Relaxed structures from a DFT study of Ru(cyclo[CH2CHCHCHCHCH])(C6H6) adsorbed on Ru(10-15)

They can include metastable forms and reference structures, such as a clean host or a free molecule. Learned potentials proposed many of the starting structures, and made any amorphous part.

A slab (C12H13Ru101), relaxed in rev-vdW-DF2 with the first 50 atoms held:
126
Lattice="14.2115 0 0 -6.4626 11.9131 0 0 0 25" pbc="T T F"
Ru 7.378 0.919 6
Ru 6.086 3.301 6
Ru 4.793 5.684 6
Ru 3.501 8.067 6
Ru 2.208 10.449 6
Ru 0.273 0.148 6.134
Ru -1.02 2.53 6.134
Ru -2.312 4.913 6.134
Ru -3.605 7.296 6.134
Ru -4.897 9.678 6.134
Ru 4.793 1.058 6.803
Ru 3.501 3.441 6.803
Ru 2.208 5.824 6.803
Ru 0.916 8.206 6.803
Ru -0.377 10.589 6.803
Ru 11.899 0.287 6.937
Ru 10.607 2.67 6.937
Ru 9.314 5.053 6.937
Ru 8.022 7.435 6.937
Ru 6.729 9.818 6.937
Ru 2.208 1.198 7.607
Ru 0.916 3.581 7.607
Ru -0.377 5.963 7.607
Ru -1.669 8.346 7.607
Ru -2.962 10.729 7.607
Ru 9.314 0.427 7.741
Ru 8.022 2.81 7.741
Ru 6.729 5.192 7.741
Ru 5.437 7.575 7.741
Ru 4.144 9.957 7.741
Ru -0.377 1.338 8.411
Ru -1.669 3.72 8.411
Ru -2.962 6.103 8.411
Ru -4.254 8.485 8.411
Ru -5.547 10.868 8.411
Ru 6.729 0.567 8.544
Ru 5.437 2.949 8.544
Ru 4.144 5.332 8.544
Ru 2.852 7.714 8.544
Ru 1.559 10.097 8.544
Ru 11.25 1.477 9.214
Ru 9.957 3.86 9.214
Ru 8.665 6.242 9.214
Ru 7.372 8.625 9.214
Ru 6.08 11.008 9.214
Ru 4.144 0.706 9.348
Ru 2.852 3.089 9.348
Ru 1.559 5.471 9.348
Ru 0.267 7.854 9.348
Ru -1.026 10.237 9.348
Ru 8.666 1.62 10.022
Ru 7.377 4.005 10.01
Ru 6.09 6.386 10.006
Ru 4.779 8.756 9.994
Ru 3.492 11.146 10.011
Ru 1.567 0.845 10.135
Ru 0.278 3.229 10.127
Ru -1.01 5.622 10.11
Ru -2.311 7.996 10.118
Ru -3.608 10.374 10.121
Ru 6.073 1.76 10.798
Ru 4.787 4.147 10.796
Ru 3.493 6.516 10.801
Ru 2.214 8.917 10.815
Ru 0.93 11.29 10.775
Ru 13.181 0.978 10.93
Ru 11.881 3.361 10.934
Ru 10.591 5.729 10.94
Ru 8.013 10.519 10.946
Ru 9.293 8.136 10.953
Ru -0.407 9.006 11.623
Ru -1.715 11.414 11.615
Ru 10.562 1.173 11.741
Ru 3.465 1.888 11.657
Ru 9.296 3.503 11.726
Ru 2.179 4.263 11.655
Ru 8.001 5.877 11.742
Ru 0.902 6.654 11.661
Ru 6.692 8.268 11.722
Ru 5.426 10.6 11.722
Ru 0.864 2.043 12.337
Ru -0.397 4.44 12.328
Ru -1.718 6.771 12.335
Ru -2.951 9.146 12.319
Ru -4.238 11.558 12.332
Ru 7.984 1.277 12.541
Ru 6.664 3.659 12.466
Ru 5.392 6.012 12.472
Ru 4.111 8.358 12.483
Ru 2.808 10.743 12.641
Ru 12.54 2.198 13.094
Ru 11.327 4.573 13.093
Ru 10.03 6.939 13.08
Ru 5.418 1.451 13.24
Ru 4.186 3.815 13.232
Ru 2.907 6.182 13.24
Ru 1.603 8.53 13.249
Ru 8.724 9.328 13.159
Ru 0.206 10.902 13.191
Ru 7.383 11.7 13.18
Ru 11.349 0.009 13.831
C 8.626 1.643 14.666
C 7.403 0.887 14.804
H 8.557 2.729 14.776
H 5.708 9.353 14.939
C 2.309 10.715 14.885
H 7.534 7.657 15.132
C 7.76 8.725 15.054
C -4.822 10.516 15.074
H -3.787 10.866 15.142
C 0.981 11.37 15.065
C -5.88 11.518 15.144
C 9.86 1.027 15.158
H 6.512 1.464 15.157
C 9.111 9.136 15.284
H 2.339 9.684 15.289
C 6.953 11.113 15.258
H 0.876 0.617 15.44
C 3.466 11.524 15.355
H -4.295 8.441 15.54
C 6.631 9.644 15.471
H 10.498 1.682 15.76
H 0.284 10.96 15.811
H 6.323 11.821 15.824
H 4.055 11.117 16.189
H 6.426 9.48 16.553

A slab (C12H13Ru101), relaxed in rev-vdW-DF2 with the first 50 atoms held:
126
Lattice="14.2115 0 0 -6.4626 11.9131 0 0 0 25" pbc="T T F"
Ru 7.378 0.919 6
Ru 6.086 3.301 6
Ru 4.793 5.684 6
Ru 3.501 8.067 6
Ru 2.208 10.449 6
Ru 0.273 0.148 6.134
Ru -1.02 2.53 6.134
Ru -2.312 4.913 6.134
Ru -3.605 7.296 6.134
Ru -4.897 9.678 6.134
Ru 4.793 1.058 6.803
Ru 3.501 3.441 6.803
Ru 2.208 5.824 6.803
Ru 0.916 8.206 6.803
Ru -0.377 10.589 6.803
Ru 11.899 0.287 6.937
Ru 10.607 2.67 6.937
Ru 9.314 5.053 6.937
Ru 8.022 7.435 6.937
Ru 6.729 9.818 6.937
Ru 2.208 1.198 7.607
Ru 0.916 3.581 7.607
Ru -0.377 5.963 7.607
Ru -1.669 8.346 7.607
Ru -2.962 10.729 7.607
Ru 9.314 0.427 7.741
Ru 8.022 2.81 7.741
Ru 6.729 5.192 7.741
Ru 5.437 7.575 7.741
Ru 4.144 9.957 7.741
Ru -0.377 1.338 8.411
Ru -1.669 3.72 8.411
Ru -2.962 6.103 8.411
Ru -4.254 8.485 8.411
Ru -5.547 10.868 8.411
Ru 6.729 0.567 8.544
Ru 5.437 2.949 8.544
Ru 4.144 5.332 8.544
Ru 2.852 7.714 8.544
Ru 1.559 10.097 8.544
Ru 11.25 1.477 9.214
Ru 9.957 3.86 9.214
Ru 8.665 6.242 9.214
Ru 7.372 8.625 9.214
Ru 6.08 11.008 9.214
Ru 4.144 0.706 9.348
Ru 2.852 3.089 9.348
Ru 1.559 5.471 9.348
Ru 0.267 7.854 9.348
Ru -1.026 10.237 9.348
Ru 8.672 1.615 10.022
Ru 7.369 3.994 10.003
Ru 6.085 6.39 10.024
Ru 4.795 8.771 10.006
Ru 3.505 11.148 10.008
Ru 1.568 0.849 10.111
Ru 0.287 3.23 10.123
Ru -1.024 5.618 10.126
Ru -2.311 7.99 10.122
Ru -3.596 10.387 10.123
Ru 6.083 1.772 10.797
Ru 4.808 4.134 10.782
Ru 3.484 6.521 10.795
Ru 2.203 8.904 10.792
Ru 0.909 11.281 10.794
Ru 13.172 0.973 10.936
Ru 11.885 3.363 10.931
Ru 10.603 5.755 10.911
Ru 9.3 8.129 10.931
Ru 7.997 10.511 10.935
Ru 3.46 1.881 11.615
Ru 2.183 4.262 11.635
Ru -1.697 11.426 11.641
Ru 10.583 1.109 11.737
Ru 9.305 3.444 11.732
Ru 7.957 5.923 11.733
Ru 0.886 6.647 11.654
Ru 6.699 8.267 11.737
Ru -0.408 9.026 11.66
Ru 5.413 10.644 11.752
Ru 0.874 2.014 12.334
Ru -0.366 4.363 12.323
Ru -3.01 9.224 12.326
Ru -4.303 11.547 12.332
Ru -1.71 6.78 12.405
Ru 7.993 1.207 12.477
Ru 5.362 6.031 12.473
Ru 4.1 8.385 12.47
Ru 2.806 10.773 12.471
Ru 6.696 3.621 12.656
Ru 12.607 2.181 13.076
Ru 11.266 4.519 13.118
Ru 9.94 6.987 13.122
Ru 8.698 9.379 13.077
Ru 7.411 11.731 13.091
Ru 2.864 6.227 13.228
Ru 1.612 8.576 13.229
Ru 0.317 10.92 13.226
Ru 5.45 1.313 13.295
Ru 4.103 3.818 13.297
Ru 8.747 4.751 13.831
C -1.834 6.673 14.66
C 6.724 3.832 14.829
H -0.878 7.173 14.869
C -3.05 7.436 14.945
C -1.9 5.24 14.952
C 5.324 4.249 15.133
H -0.954 4.717 15.122
H -2.942 8.513 15.105
H 7.36 4.709 15.2
C 4.735 1.844 15.34
H 8.136 2.22 15.265
C 6.113 1.46 15.359
C 4.358 3.246 15.402
C 11.104 4.608 15.377
C 9.957 6.807 15.38
H 5.137 5.278 15.45
H 3.956 1.106 15.556
C 7.132 2.556 15.581
C 9.875 5.365 15.607
H 6.361 0.484 15.791
H 11.169 3.604 15.804
H 9.171 7.435 15.809
H 3.401 3.513 15.86
H 9.25 5.035 16.448
H 7.194 2.776 16.672

A slab (C12H13Ru101), relaxed in rev-vdW-DF2 with the first 50 atoms held:
126
Lattice="14.2115 0 0 -6.4626 11.9131 0 0 0 25" pbc="T T F"
Ru 7.378 0.919 6
Ru 6.086 3.301 6
Ru 4.793 5.684 6
Ru 3.501 8.067 6
Ru 2.208 10.449 6
Ru 0.273 0.148 6.134
Ru -1.02 2.53 6.134
Ru -2.312 4.913 6.134
Ru -3.605 7.296 6.134
Ru -4.897 9.678 6.134
Ru 4.793 1.058 6.803
Ru 3.501 3.441 6.803
Ru 2.208 5.824 6.803
Ru 0.916 8.206 6.803
Ru -0.377 10.589 6.803
Ru 11.899 0.287 6.937
Ru 10.607 2.67 6.937
Ru 9.314 5.053 6.937
Ru 8.022 7.435 6.937
Ru 6.729 9.818 6.937
Ru 2.208 1.198 7.607
Ru 0.916 3.581 7.607
Ru -0.377 5.963 7.607
Ru -1.669 8.346 7.607
Ru -2.962 10.729 7.607
Ru 9.314 0.427 7.741
Ru 8.022 2.81 7.741
Ru 6.729 5.192 7.741
Ru 5.437 7.575 7.741
Ru 4.144 9.957 7.741
Ru -0.377 1.338 8.411
Ru -1.669 3.72 8.411
Ru -2.962 6.103 8.411
Ru -4.254 8.485 8.411
Ru -5.547 10.868 8.411
Ru 6.729 0.567 8.544
Ru 5.437 2.949 8.544
Ru 4.144 5.332 8.544
Ru 2.852 7.714 8.544
Ru 1.559 10.097 8.544
Ru 11.25 1.477 9.214
Ru 9.957 3.86 9.214
Ru 8.665 6.242 9.214
Ru 7.372 8.625 9.214
Ru 6.08 11.008 9.214
Ru 4.144 0.706 9.348
Ru 2.852 3.089 9.348
Ru 1.559 5.471 9.348
Ru 0.267 7.854 9.348
Ru -1.026 10.237 9.348
Ru 8.668 1.627 10.018
Ru 7.379 4.008 10.007
Ru 6.089 6.384 10.009
Ru 4.798 8.774 10.037
Ru 3.489 11.141 10.008
Ru 1.565 0.848 10.123
Ru 0.277 3.23 10.127
Ru -1.012 5.617 10.124
Ru -2.308 7.998 10.112
Ru -3.599 10.379 10.119
Ru 6.073 1.753 10.796
Ru 4.788 4.137 10.791
Ru 3.493 6.519 10.79
Ru 2.204 8.909 10.787
Ru 0.92 11.284 10.777
Ru 13.177 0.99 10.904
Ru 11.885 3.354 10.944
Ru 10.582 5.746 10.941
Ru 9.293 8.123 10.946
Ru 7.998 10.514 10.95
Ru 3.476 1.875 11.649
Ru 2.175 4.262 11.648
Ru 0.873 6.656 11.649
Ru -0.413 9.027 11.619
Ru -1.701 11.412 11.633
Ru 10.536 1.163 11.724
Ru 9.281 3.505 11.74
Ru 8 5.879 11.747
Ru 6.704 8.258 11.744
Ru 5.434 10.604 11.76
Ru 0.896 2.014 12.322
Ru -0.415 4.448 12.326
Ru -1.718 6.778 12.334
Ru -3.005 9.161 12.334
Ru -4.245 11.524 12.318
Ru 7.954 1.259 12.475
Ru 6.681 3.616 12.47
Ru 5.379 6.003 12.471
Ru 4.125 8.347 12.484
Ru 2.799 10.773 12.626
Ru 12.56 2.174 13.134
Ru 11.294 4.602 13.083
Ru 10.001 6.965 13.094
Ru 8.725 9.352 13.091
Ru 5.457 1.458 13.231
Ru 4.192 3.803 13.226
Ru 2.897 6.126 13.218
Ru 7.416 11.716 13.161
Ru 1.566 8.463 13.326
Ru 0.223 10.975 13.294
Ru 4.792 11.912 13.853
H 1.448 1.44 14.788
C 2.71 10.61 14.804
C 0.397 1.143 14.905
C 2.892 9.163 15.044
C -0.587 2.214 15.063
H 3.921 8.798 15.143
H -0.225 3.232 15.227
C 1.393 11.175 15.175
C 0.502 8.854 15.323
H 3.555 11.208 15.257
C 7.845 11.713 15.303
C 12.294 1.857 15.441
C 0.296 10.293 15.376
H -0.355 8.204 15.511
C 1.823 8.329 15.472
H -5.499 11.073 15.51
H 7.819 0.286 15.553
H 11.597 2.654 15.715
C 11.955 0.492 15.805
H -0.634 10.668 15.817
H 2.003 7.33 15.876
H 6.326 10.426 16.137
C 6.64 11.482 16.19
H 11.101 0.439 16.495
H 6.924 11.663 17.252
